Relaxed structures from a DFT study of Si on Al's site at the 1/2⟨110⟩ 60° dislocation in Al (Fm-3m)

They can include metastable forms and reference structures, such as a clean host or a free molecule. Learned potentials proposed many of the starting structures, and made any amorphous part.

The defect in the dipole's cell (Al629Si), relaxed in PBEsol with the first 429 atoms held:
630
Lattice="43.3893 0 -0.7098 1.2841 27.7781 0.7352 0 0 8.5178" pbc="T T T"
Al 25.912 0.876 -0.267
Al 20.826 1.059 -0.305
Al 22.583 3.271 -0.233
Al 24.313 5.518 -0.17
Al 21.109 7.94 -0.125
Al 22.811 10.21 -0.08
Al 24.48 12.485 -0.044
Al 26.127 14.764 -0.018
Al 29.335 19.42 0.063
Al 27.115 21.808 0.186
Al 3.698 10.674 0.251
Al 32.484 21.824 0.323
Al 28.861 24.051 0.342
Al 23.665 24.211 0.286
Al 25.457 26.413 0.371
Al 30.59 26.328 0.469
Al 34.118 24.101 0.629
Al 2.873 1.386 0.794
Al 4.491 3.717 0.83
Al 37.713 21.954 0.808
Al 39.265 24.295 0.781
Al 44.328 24.488 0.819
Al 41.233 19.77 0.943
Al 42.745 22.14 0.854
Al 8.019 1.49 0.991
Al 23.372 0.953 1.127
Al 18.273 1.177 1.109
Al 13.153 1.408 1.09
Al 9.747 3.768 1.118
Al 6.125 5.994 1.135
Al 36.403 19.545 1.119
Al 25.104 3.194 1.203
Al 20.053 3.373 1.179
Al 14.944 3.61 1.175
Al 21.814 5.596 1.242
Al 16.768 5.804 1.251
Al 11.492 6.012 1.274
Al 23.559 7.853 1.292
Al 18.676 8.045 1.302
Al 13.914 8.303 1.338
Al 9.278 8.399 1.398
Al 20.391 10.314 1.353
Al 15.6 10.571 1.396
Al 22.07 12.585 1.393
Al 17.28 12.84 1.433
Al 23.725 14.857 1.426
Al 31.666 19.453 1.421
Al 10.841 10.766 1.463
Al 12.485 13.056 1.479
Al 18.94 15.113 1.468
Al 14.131 15.335 1.505
Al 9.285 15.421 1.545
Al 25.39 17.122 1.455
Al 20.624 17.385 1.509
Al 15.8 17.611 1.541
Al 27.021 19.411 1.516
Al 2.543 26.828 1.519
Al 4.59 8.361 1.597
Al 6.091 10.733 1.584
Al 7.673 13.087 1.55
Al 4.438 15.35 1.617
Al 1.169 17.57 1.647
Al 6.042 17.709 1.586
Al 10.927 17.733 1.557
Al 22.338 19.655 1.564
Al 2.744 19.945 1.594
Al 17.502 19.881 1.586
Al 12.593 20.028 1.586
Al 7.667 20.05 1.58
Al 29.827 21.796 1.633
Al 24.432 21.901 1.617
Al 19.306 22.127 1.638
Al 4.342 22.299 1.57
Al 14.298 22.302 1.631
Al 9.317 22.37 1.6
Al 5.97 24.639 1.578
Al 7.621 26.969 1.622
Al 2.851 12.971 1.67
Al 26.252 24.1 1.717
Al 21.102 24.333 1.704
Al 16.026 24.549 1.694
Al 10.992 24.67 1.651
Al 12.698 26.944 1.728
Al 28.019 26.343 1.823
Al 22.895 26.523 1.777
Al 17.784 26.762 1.766
Al 31.489 24.067 1.857
Al 35.144 21.873 2.079
Al 36.709 24.197 2.152
Al 41.802 24.394 2.223
Al 5.437 1.463 2.298
Al 43.678 19.864 2.326
Al 40.24 22.048 2.268
Al 7.12 3.751 2.441
Al 42.132 17.473 2.403
Al 38.805 19.665 2.425
Al 20.826 1.059 2.534
Al 15.714 1.298 2.523
Al 10.59 1.477 2.476
Al 25.912 0.876 2.572
Al 22.583 3.271 2.606
Al 17.508 3.488 2.596
Al 12.357 3.721 2.583
Al 24.312 5.518 2.669
Al 19.304 5.694 2.663
Al 14.176 5.92 2.684
Al 8.78 6.023 2.666
Al 21.109 7.94 2.714
Al 16.274 8.166 2.736
Al 34.022 19.457 2.706
Al 11.592 8.408 2.785
Al 22.811 10.21 2.76
Al 17.988 10.436 2.791
Al 13.221 10.698 2.846
Al 24.48 12.485 2.796
Al 19.672 12.708 2.832
Al 26.127 14.764 2.822
Al 27.771 17.053 2.838
Al 6.946 8.365 2.88
Al 8.466 10.761 2.934
Al 14.886 12.964 2.875
Al 10.078 13.096 2.929
Al 21.332 14.981 2.868
Al 16.541 15.235 2.907
Al 11.711 15.399 2.942
Al 23.012 17.25 2.905
Al 18.22 17.507 2.947
Al 29.335 19.42 2.902
Al 5.264 13.044 3.023
Al 6.861 15.402 2.995
Al 3.602 17.651 3.031
Al 8.484 17.739 2.988
Al 13.367 17.689 2.969
Al 24.698 19.518 2.963
Al 19.935 19.776 2.998
Al 5.204 20.01 3.003
Al 15.051 19.967 3.008
Al 10.131 20.057 3.002
Al 27.115 21.808 3.026
Al 1.852 22.226 2.984
Al 6.83 22.35 3.002
Al 11.806 22.353 3.037
Al 3.457 24.572 2.968
Al 8.481 24.676 3.034
Al 5.082 26.911 2.983
Al 3.698 10.674 3.091
Al 2.017 15.271 3.087
Al 21.842 22.017 3.05
Al 16.796 22.224 3.058
Al 23.665 24.211 3.125
Al 18.557 24.448 3.121
Al 13.506 24.626 3.097
Al 10.161 26.978 3.105
Al 32.484 21.824 3.162
Al 28.861 24.051 3.181
Al 25.457 26.413 3.21
Al 20.337 26.644 3.191
Al 15.237 26.868 3.173
Al 30.59 26.328 3.308
Al 34.118 24.101 3.468
Al 2.873 1.386 3.633
Al 37.713 21.954 3.647
Al 39.265 24.295 3.62
Al 4.491 3.717 3.669
Al 42.745 22.14 3.694
Al 44.328 24.488 3.658
Al 8.019 1.49 3.83
Al 41.233 19.77 3.782
Al 18.273 1.177 3.948
Al 13.153 1.408 3.929
Al 23.372 0.953 3.966
Al 25.104 3.194 4.042
Al 20.053 3.373 4.018
Al 14.944 3.61 4.014
Al 9.747 3.768 3.958
Al 6.125 5.994 3.974
Al 36.403 19.545 3.958
Al 21.814 5.596 4.082
Al 16.768 5.804 4.09
Al 11.492 6.012 4.114
Al 23.559 7.853 4.131
Al 18.676 8.045 4.142
Al 13.914 8.303 4.177
Al 9.278 8.399 4.238
Al 20.391 10.314 4.192
Al 15.6 10.571 4.235
Al 22.07 12.585 4.233
Al 10.841 10.766 4.302
Al 17.28 12.84 4.272
Al 12.485 13.056 4.318
Al 23.725 14.857 4.265
Al 18.94 15.113 4.308
Al 14.131 15.335 4.344
Al 25.39 17.122 4.294
Al 20.624 17.385 4.349
Al 31.666 19.453 4.26
Al 4.59 8.361 4.436
Al 6.091 10.733 4.423
Al 7.673 13.087 4.389
Al 9.285 15.421 4.384
Al 15.8 17.611 4.38
Al 6.042 17.709 4.425
Al 10.927 17.733 4.397
Al 27.021 19.411 4.355
Al 22.338 19.655 4.403
Al 2.744 19.945 4.433
Al 17.502 19.881 4.426
Al 12.593 20.028 4.425
Al 7.667 20.05 4.419
Al 4.342 22.299 4.409
Al 9.317 22.37 4.44
Al 5.97 24.639 4.417
Al 2.543 26.828 4.358
Al 2.851 12.971 4.509
Al 4.438 15.35 4.456
Al 1.169 17.57 4.487
Al 29.827 21.796 4.472
Al 24.432 21.901 4.456
Al 19.306 22.127 4.477
Al 14.298 22.302 4.47
Al 21.102 24.333 4.543
Al 16.026 24.549 4.533
Al 10.992 24.67 4.49
Al 7.621 26.969 4.461
Al 26.252 24.1 4.556
Al 22.895 26.523 4.617
Al 17.784 26.762 4.605
Al 12.698 26.944 4.567
Al 31.489 24.067 4.696
Al 28.019 26.343 4.662
Al 35.144 21.873 4.918
Al 36.709 24.197 4.991
Al 5.437 1.463 5.137
Al 40.24 22.048 5.107
Al 41.802 24.394 5.062
Al 42.132 17.473 5.243
Al 43.678 19.864 5.165
Al 10.59 1.477 5.316
Al 7.12 3.751 5.281
Al 38.805 19.665 5.265
Al 25.912 0.876 5.411
Al 20.826 1.059 5.374
Al 15.714 1.298 5.362
Al 22.583 3.271 5.445
Al 17.508 3.488 5.436
Al 12.357 3.721 5.422
Al 24.312 5.518 5.508
Al 19.304 5.694 5.502
Al 14.176 5.92 5.523
Al 8.78 6.023 5.506
Al 34.022 19.457 5.545
Al 21.109 7.94 5.553
Al 16.274 8.166 5.576
Al 11.592 8.408 5.624
Al 22.811 10.21 5.599
Al 17.988 10.436 5.63
Al 24.48 12.485 5.635
Al 6.946 8.365 5.72
Al 13.221 10.698 5.685
Al 19.672 12.708 5.671
Al 14.886 12.964 5.714
Al 26.127 14.764 5.661
Al 21.332 14.981 5.707
Al 16.541 15.235 5.746
Al 27.771 17.053 5.677
Al 23.012 17.25 5.744
Al 29.335 19.42 5.742
Al 8.466 10.761 5.773
Al 10.078 13.096 5.768
Al 6.861 15.402 5.835
Al 11.711 15.399 5.781
Al 18.22 17.507 5.787
Al 8.484 17.739 5.827
Al 13.367 17.689 5.809
Al 24.698 19.518 5.802
Al 19.935 19.776 5.837
Al 5.204 20.01 5.842
Al 15.051 19.967 5.847
Al 10.131 20.057 5.841
Al 1.852 22.226 5.823
Al 6.83 22.35 5.841
Al 3.457 24.572 5.807
Al 5.082 26.911 5.823
Al 3.698 10.674 5.93
Al 5.264 13.044 5.863
Al 2.017 15.271 5.926
Al 3.602 17.651 5.871
Al 27.115 21.808 5.865
Al 21.842 22.017 5.889
Al 16.796 22.224 5.897
Al 11.806 22.353 5.877
Al 13.506 24.626 5.936
Al 8.481 24.676 5.873
Al 10.161 26.978 5.945
Al 32.484 21.824 6.002
Al 28.861 24.051 6.02
Al 23.665 24.211 5.965
Al 18.557 24.448 5.96
Al 25.457 26.413 6.049
Al 20.337 26.644 6.031
Al 15.237 26.868 6.012
Al 30.59 26.328 6.147
Al 34.118 24.101 6.307
Al 2.873 1.386 6.472
Al 4.491 3.717 6.508
Al 37.713 21.954 6.486
Al 42.745 22.14 6.533
Al 39.265 24.295 6.459
Al 44.328 24.488 6.497
Al 41.233 19.77 6.622
Al 8.019 1.49 6.669
Al 23.372 0.953 6.806
Al 18.273 1.177 6.787
Al 13.153 1.408 6.769
Al 9.747 3.768 6.797
Al 6.125 5.994 6.814
Al 36.403 19.545 6.797
Al 25.104 3.194 6.882
Al 20.053 3.373 6.858
Al 14.944 3.61 6.853
Al 21.814 5.596 6.921
Al 16.768 5.804 6.929
Al 11.493 6.012 6.953
Al 23.559 7.853 6.971
Al 18.676 8.045 6.981
Al 13.914 8.303 7.016
Al 20.391 10.314 7.032
Al 9.278 8.399 7.077
Al 15.6 10.571 7.074
Al 10.841 10.766 7.142
Al 22.07 12.585 7.072
Al 17.28 12.84 7.112
Al 23.725 14.857 7.105
Al 18.94 15.113 7.147
Al 25.39 17.122 7.134
Al 31.666 19.453 7.1
Al 7.673 13.087 7.228
Al 12.485 13.056 7.157
Al 14.131 15.335 7.183
Al 9.285 15.421 7.223
Al 20.624 17.385 7.188
Al 15.8 17.611 7.219
Al 10.927 17.733 7.236
Al 27.021 19.411 7.194
Al 22.338 19.655 7.243
Al 4.342 22.299 7.248
Al 2.543 26.828 7.197
Al 4.59 8.361 7.275
Al 6.091 10.733 7.262
Al 2.851 12.971 7.348
Al 4.438 15.35 7.295
Al 1.169 17.57 7.326
Al 6.042 17.709 7.265
Al 2.744 19.945 7.273
Al 17.502 19.881 7.265
Al 12.593 20.028 7.264
Al 7.667 20.05 7.258
Al 29.827 21.796 7.312
Al 24.432 21.901 7.295
Al 19.306 22.127 7.316
Al 14.298 22.302 7.31
Al 9.317 22.37 7.279
Al 5.97 24.639 7.256
Al 10.992 24.67 7.33
Al 7.621 26.969 7.301
Al 26.252 24.1 7.396
Al 21.102 24.333 7.382
Al 16.026 24.549 7.372
Al 17.784 26.762 7.445
Al 12.698 26.944 7.406
Al 31.489 24.067 7.536
Al 28.019 26.343 7.502
Al 22.895 26.523 7.456
Al 35.144 21.873 7.758
Al 36.709 24.197 7.831
Al 40.24 22.048 7.947
Al 41.802 24.394 7.901
Al 5.437 1.463 7.977
Al 43.678 19.864 8.005
Al 7.12 3.751 8.12
Al 42.132 17.473 8.082
Al 38.805 19.665 8.104
Al 15.714 1.298 8.202
Al 10.59 1.477 8.155
Al 17.508 3.488 8.275
Al 12.357 3.721 8.262
Al 19.304 5.694 8.341
Al 8.78 6.023 8.345
Al 14.176 5.92 8.362
Al 16.274 8.166 8.415
Al 34.022 19.457 8.385
Al 11.592 8.408 8.464
Al 17.988 10.436 8.47
Al 13.221 10.698 8.524
Al 19.672 12.708 8.511
Al 21.332 14.981 8.546
Al 27.771 17.053 8.516
Al 6.946 8.365 8.559
Al 8.466 10.761 8.613
Al 14.886 12.964 8.553
Al 10.078 13.096 8.607
Al 16.541 15.235 8.586
Al 11.711 15.399 8.621
Al 23.012 17.25 8.583
Al 18.22 17.507 8.626
Al 13.367 17.689 8.648
Al 24.698 19.518 8.641
Al 3.457 24.572 8.647
Al 5.264 13.044 8.702
Al 6.861 15.402 8.674
Al 3.602 17.651 8.71
Al 8.484 17.739 8.667
Al 19.935 19.776 8.677
Al 5.204 20.01 8.681
Al 15.051 19.967 8.687
Al 10.131 20.057 8.68
Al 21.842 22.017 8.728
Al 1.852 22.226 8.663
Al 16.796 22.224 8.737
Al 6.83 22.35 8.681
Al 11.806 22.353 8.716
Al 8.481 24.676 8.713
Al 5.082 26.911 8.662
Al 2.017 15.271 8.766
Al 18.557 24.448 8.8
Al 13.506 24.626 8.776
Al 10.161 26.978 8.784
Al 20.337 26.644 8.87
Al 15.237 26.868 8.852
Al 42.278 10.451 -0.291
Al 39.007 12.641 -0.262
Al 30.99 0.851 -0.162
Al 27.62 3.15 -0.19
Al 40.754 8.049 -0.195
Al 37.438 10.241 -0.188
Al 34.179 12.456 -0.16
Al 36.065 0.994 -0.059
Al 32.642 3.183 -0.117
Al 37.664 3.339 -0.07
Al 29.3 5.449 -0.139
Al 34.272 5.526 -0.11
Al 39.245 5.683 -0.105
Al 26.021 7.792 -0.125
Al 30.955 7.767 -0.121
Al 35.866 7.871 -0.143
Al 27.688 10.086 -0.097
Al 32.577 10.104 -0.128
Al 29.329 12.396 -0.084
Al 30.941 14.73 -0.089
Al 41.151 1.19 -0.003
Al 42.731 3.524 -0.03
Al 2.206 8.272 0.344
Al 0.893 5.865 0.652
Al 35.737 26.433 0.666
Al 40.843 26.633 0.754
Al 42.991 15.17 1.014
Al 39.718 17.364 1.043
Al 41.419 12.755 1.096
Al 38.172 14.946 1.142
Al 28.45 0.842 1.195
Al 43.188 8.152 1.165
Al 39.862 10.342 1.187
Al 36.595 12.54 1.214
Al 34.915 17.141 1.211
Al 33.527 0.909 1.317
Al 30.132 3.144 1.266
Al 35.152 3.252 1.332
Al 26.808 5.466 1.263
Al 31.787 5.471 1.298
Al 36.755 5.599 1.318
Al 41.752 5.772 1.322
Al 28.487 7.762 1.299
Al 33.414 7.808 1.298
Al 38.314 7.954 1.263
Al 25.245 10.131 1.331
Al 30.133 10.076 1.311
Al 35.011 10.16 1.267
Al 31.755 12.412 1.304
Al 33.351 14.769 1.277
Al 38.606 1.092 1.393
Al 40.19 3.429 1.367
Al 26.902 12.419 1.358
Al 28.535 14.722 1.372
Al 30.147 17.056 1.367
Al 1.296 10.569 1.763
Al 33.173 26.356 2.001
Al 1.898 3.621 2.146
Al 38.295 26.532 2.141
Al 0.312 1.289 2.159
Al 3.463 5.944 2.216
Al 43.387 26.733 2.198
Al 42.278 10.451 2.549
Al 43.828 12.868 2.45
Al 40.58 15.059 2.496
Al 37.314 17.246 2.539
Al 27.62 3.15 2.649
Al 40.756 8.049 2.65
Al 39.008 12.641 2.577
Al 35.762 14.842 2.632
Al 30.991 0.851 2.678
Al 32.643 3.184 2.723
Al 29.3 5.449 2.7
Al 34.272 5.526 2.734
Al 39.245 5.683 2.738
Al 26.021 7.792 2.714
Al 30.957 7.767 2.723
Al 35.867 7.874 2.716
Al 27.687 10.086 2.743
Al 32.577 10.103 2.715
Al 37.438 10.24 2.656
Al 34.178 12.458 2.685
Al 32.522 17.083 2.717
Al 36.065 0.995 2.781
Al 41.151 1.19 2.837
Al 37.664 3.341 2.775
Al 42.73 3.524 2.809
Al 29.329 12.395 2.755
Al 30.941 14.729 2.751
Al 2.206 8.271 3.183
Al 0.893 5.864 3.491
Al 35.736 26.433 3.505
Al 40.843 26.633 3.593
Al 41.418 12.755 3.936
Al 42.991 15.17 3.853
Al 39.718 17.364 3.883
Al 28.449 0.842 4.034
Al 43.19 8.152 4.006
Al 39.863 10.343 4.028
Al 38.172 14.945 3.982
Al 34.915 17.141 4.05
Al 30.133 3.145 4.106
Al 26.807 5.467 4.102
Al 31.787 5.471 4.139
Al 28.485 7.762 4.138
Al 33.43 7.807 4.146
Al 38.304 7.957 4.108
Al 35.017 10.15 4.113
Al 31.756 12.413 4.144
Al 36.595 12.54 4.054
Al 33.35 14.77 4.117
Al 33.528 0.91 4.156
Al 38.606 1.091 4.232
Al 35.154 3.254 4.173
Al 40.189 3.429 4.206
Al 36.747 5.615 4.166
Al 41.751 5.772 4.161
Al 25.245 10.131 4.17
Al 30.133 10.076 4.151
Al 26.902 12.419 4.197
Al 28.535 14.722 4.212
Al 30.147 17.057 4.206
Al 1.297 10.569 4.602
Al 33.172 26.356 4.84
Al 0.312 1.289 4.998
Al 1.899 3.621 4.986
Al 38.295 26.531 4.981
Al 43.388 26.732 5.038
Al 3.463 5.944 5.056
Al 43.828 12.868 5.289
Al 40.58 15.06 5.335
Al 42.28 10.452 5.388
Al 39.006 12.639 5.417
Al 37.314 17.245 5.377
Al 30.99 0.851 5.516
Al 27.62 3.15 5.488
Al 29.296 5.448 5.539
Si 35.867 7.874 5.546
Al 40.756 8.049 5.487
Al 37.435 10.234 5.492
Al 34.179 12.458 5.522
Al 35.761 14.845 5.47
Al 36.066 0.992 5.621
Al 32.646 3.187 5.562
Al 37.664 3.339 5.61
Al 42.729 3.525 5.649
Al 34.279 5.535 5.572
Al 39.24 5.685 5.575
Al 26.02 7.791 5.553
Al 30.954 7.766 5.559
Al 27.687 10.085 5.581
Al 32.579 10.102 5.553
Al 29.33 12.395 5.594
Al 30.941 14.73 5.59
Al 32.522 17.083 5.556
Al 41.151 1.189 5.676
Al 2.206 8.271 6.023
Al 0.894 5.864 6.331
Al 35.737 26.433 6.345
Al 40.843 26.633 6.432
Al 42.991 15.17 6.692
Al 39.718 17.364 6.722
Al 43.19 8.152 6.844
Al 41.418 12.755 6.775
Al 38.172 14.945 6.82
Al 28.45 0.842 6.873
Al 30.133 3.144 6.945
Al 26.807 5.466 6.941
Al 38.296 7.955 6.932
Al 35.019 10.144 6.937
Al 39.862 10.34 6.865
Al 36.595 12.539 6.89
Al 34.915 17.142 6.889
Al 33.528 0.909 6.994
Al 35.152 3.251 7.01
Al 40.188 3.428 7.045
Al 31.787 5.469 6.975
Al 36.748 5.607 6.991
Al 41.752 5.773 7
Al 28.486 7.762 6.976
Al 33.425 7.807 6.97
Al 25.245 10.131 7.009
Al 30.133 10.076 6.99
Al 26.902 12.419 7.036
Al 31.755 12.412 6.983
Al 33.35 14.769 6.955
Al 30.147 17.057 7.045
Al 38.606 1.091 7.07
Al 28.535 14.722 7.05
Al 1.297 10.569 7.442
Al 33.173 26.356 7.679
Al 0.312 1.289 7.837
Al 1.899 3.621 7.825
Al 38.295 26.531 7.82
Al 3.463 5.945 7.895
Al 43.388 26.733 7.877
Al 43.828 12.868 8.128
Al 40.58 15.06 8.174
Al 37.314 17.245 8.217
Al 35.762 14.841 8.31
Al 32.522 17.083 8.395

The defect in the perfect supercell (Al242Si), relaxed in PBEsol with the first 39 atoms held:
243
Lattice="22.1298 0 1.4196 12.2943 20.8642 1.4196 0 0 8.5178" pbc="T T T"
Al 7.377 6.955 1.42
Al 9.016 9.273 1.42
Al 8.196 4.637 2.839
Al 9.836 6.955 2.839
Al 6.557 9.273 2.839
Al 11.475 9.273 2.839
Al 18.032 11.591 2.839
Al 22.949 11.591 2.839
Al 19.671 13.91 2.839
Al 21.31 16.228 2.839
Al 7.377 6.955 4.259
Al 9.016 9.273 4.259
Al 20.491 11.591 4.259
Al 25.408 11.591 4.259
Al 22.13 13.91 4.259
Al 8.196 4.637 5.679
Al 9.836 6.955 5.679
Al 6.557 9.273 5.679
Al 11.475 9.273 5.679
Al 18.032 11.591 5.679
Al 22.949 11.591 5.679
Al 19.671 13.91 5.679
Al 21.31 16.228 5.679
Al 7.377 6.955 7.098
Al 9.016 9.273 7.098
Al 20.491 11.591 7.098
Al 25.408 11.591 7.098
Al 22.13 13.91 7.098
Al 8.196 4.637 8.518
Al 9.836 6.955 8.518
Al 6.557 9.273 8.518
Al 11.475 9.273 8.518
Al 18.032 11.591 8.518
Al 22.949 11.591 8.518
Al 19.671 13.91 8.518
Al 21.31 16.228 8.518
Al 20.491 11.591 9.937
Al 25.408 11.591 9.937
Al 22.13 13.91 9.937
Al 2.445 0.001 1.419
Al 7.375 0.001 1.42
Al 12.3 0.001 1.419
Al 17.234 0 1.411
Al 4.091 2.318 1.42
Al 9.016 2.318 1.42
Al 13.94 2.316 1.419
Al 18.86 2.3 1.411
Al 5.735 4.639 1.42
Al 10.658 4.637 1.42
Al 15.579 4.633 1.419
Al 17.215 6.95 1.419
Al 12.296 6.953 1.42
Al 13.934 9.273 1.42
Al 10.654 11.593 1.42
Al 15.572 11.591 1.42
Al 12.291 13.914 1.419
Al 13.927 16.231 1.419
Al 4.911 0 2.84
Al 9.837 0 2.84
Al 14.766 0 2.837
Al 19.671 -0.001 2.831
Al 1.633 2.315 2.84
Al 6.554 2.319 2.84
Al 11.478 2.319 2.839
Al 16.402 2.313 2.836
Al 21.303 2.311 2.836
Al 3.277 4.636 2.839
Al 13.117 4.635 2.839
Al 18.038 4.626 2.837
Al 22.945 4.633 2.839
Al 19.673 6.949 2.839
Al 4.918 6.955 2.84
Al 14.755 6.952 2.839
Al 24.588 6.952 2.84
Al 16.395 9.27 2.839
Al 21.31 9.271 2.839
Al 26.229 9.273 2.84
Al 8.197 11.593 2.838
Al 13.112 11.594 2.84
Al 27.868 11.593 2.84
Al 9.834 13.914 2.84
Al 14.751 13.912 2.84
Al 24.589 13.91 2.84
Al 29.508 13.912 2.838
Al 11.468 16.238 2.837
Al 16.389 16.228 2.84
Al 26.232 16.228 2.839
Al 31.146 16.234 2.837
Al 18.028 18.546 2.839
Al 22.952 18.546 2.839
Al 27.874 18.548 2.836
Al 13.105 18.551 2.837
Al 32.777 18.564 2.831
Al 2.446 0 4.261
Al 7.375 0 4.259
Al 12.301 0 4.258
Al 17.221 0 4.259
Al 22.121 0 4.259
Al 4.092 2.319 4.259
Al 9.017 2.319 4.259
Al 13.941 2.316 4.259
Al 18.855 2.312 4.258
Al 5.736 4.637 4.259
Al 10.658 4.637 4.258
Al 15.58 4.632 4.258
Al 20.491 4.628 4.259
Al 17.216 6.949 4.258
Al 12.296 6.953 4.259
Al 22.127 6.953 4.258
Al 13.933 9.274 4.259
Al 18.855 9.27 4.259
Al 23.767 9.273 4.26
Al 10.652 11.594 4.259
Al 15.574 11.591 4.259
Al 12.29 13.915 4.26
Al 17.211 13.911 4.259
Al 27.048 13.911 4.26
Al 13.927 16.232 4.26
Al 18.849 16.228 4.26
Al 23.771 16.227 4.259
Al 28.691 16.231 4.259
Al 15.566 18.548 4.259
Al 20.49 18.546 4.259
Al 25.415 18.546 4.259
Al 30.333 18.553 4.256
Al 4.912 0 5.679
Al 9.838 0 5.679
Al 14.767 -0.001 5.68
Al 19.671 0.001 5.687
Al 1.632 2.316 5.681
Al 6.554 2.318 5.678
Al 11.478 2.318 5.679
Al 16.402 2.313 5.681
Al 21.303 2.311 5.682
Al 3.275 4.636 5.678
Al 13.117 4.636 5.678
Al 18.038 4.626 5.681
Al 22.945 4.633 5.678
Al 19.673 6.95 5.678
Al 4.917 6.953 5.678
Al 14.756 6.952 5.678
Al 24.588 6.953 5.678
Al 16.394 9.27 5.678
Al 21.309 9.271 5.679
Al 26.229 9.271 5.678
Al 8.197 11.593 5.679
Al 13.112 11.594 5.679
Al 27.869 11.591 5.678
Al 9.834 13.914 5.679
Al 14.751 13.912 5.679
Al 24.589 13.909 5.678
Al 29.509 13.91 5.679
Al 11.468 16.238 5.681
Al 16.389 16.229 5.679
Al 26.23 16.228 5.679
Al 31.145 16.236 5.679
Al 18.028 18.545 5.679
Al 22.953 18.545 5.678
Al 27.874 18.549 5.678
Al 13.105 18.551 5.682
Al 32.782 18.552 5.68
Al 2.447 0 7.099
Al 7.375 0 7.098
Al 12.3 0 7.099
Al 17.235 0.001 7.104
Al 22.108 -0.001 7.107
Al 4.094 2.318 7.099
Al 9.016 2.317 7.098
Al 13.94 2.316 7.098
Al 18.859 2.3 7.107
Al 5.735 4.638 7.098
Al 10.657 4.637 7.098
Al 15.58 4.633 7.099
Al 20.491 4.63 7.101
Al 12.296 6.953 7.097
Al 17.215 6.95 7.099
Al 22.129 6.952 7.099
Al 13.935 9.273 7.098
Al 18.853 9.271 7.098
Al 23.768 9.271 7.098
Al 10.654 11.593 7.098
Al 15.572 11.591 7.098
Al 12.292 13.914 7.099
Al 17.211 13.911 7.098
Al 27.048 13.912 7.098
Al 13.927 16.231 7.099
Al 18.849 16.228 7.098
Al 23.772 16.226 7.098
Al 28.692 16.231 7.099
Al 15.567 18.548 7.099
Al 20.49 18.546 7.098
Al 25.415 18.546 7.098
Al 30.333 18.553 7.101
Al 4.912 0.001 8.517
Al 9.837 0 8.518
Al 14.765 0 8.518
Si 19.671 0 8.518
Al 1.631 2.317 8.515
Al 6.554 2.318 8.518
Al 11.477 2.319 8.517
Al 16.403 2.313 8.517
Al 21.299 2.305 8.518
Al 3.275 4.636 8.519
Al 13.119 4.634 8.518
Al 18.038 4.629 8.518
Al 22.943 4.629 8.519
Al 4.918 6.953 8.519
Al 14.756 6.954 8.517
Al 19.672 6.953 8.518
Al 24.587 6.952 8.518
Al 16.394 9.271 8.518
Al 21.309 9.272 8.518
Al 26.227 9.272 8.517
Al 8.197 11.592 8.518
Al 13.113 11.593 8.518
Al 27.868 11.593 8.518
Al 9.834 13.911 8.518
Al 14.751 13.91 8.519
Al 24.589 13.911 8.517
Al 29.507 13.912 8.518
Al 11.468 16.235 8.518
Al 16.387 16.23 8.518
Al 26.231 16.228 8.517
Al 31.146 16.234 8.52
Al 18.029 18.545 8.518
Al 22.952 18.546 8.518
Al 27.876 18.547 8.52
Al 13.103 18.551 8.519
Al 32.776 18.564 8.527
Al 22.107 -0.001 9.932
Al 20.49 4.63 9.935
Al 22.129 6.952 9.937
Al 18.852 9.271 9.937
Al 23.768 9.271 9.938
Al 17.211 13.911 9.938
Al 27.049 13.912 9.937
Al 18.849 16.228 9.938
Al 23.772 16.226 9.938
Al 28.693 16.235 9.937
Al 15.567 18.548 9.938
Al 20.49 18.548 9.938
Al 25.412 18.546 9.936
Al 30.338 18.558 9.937
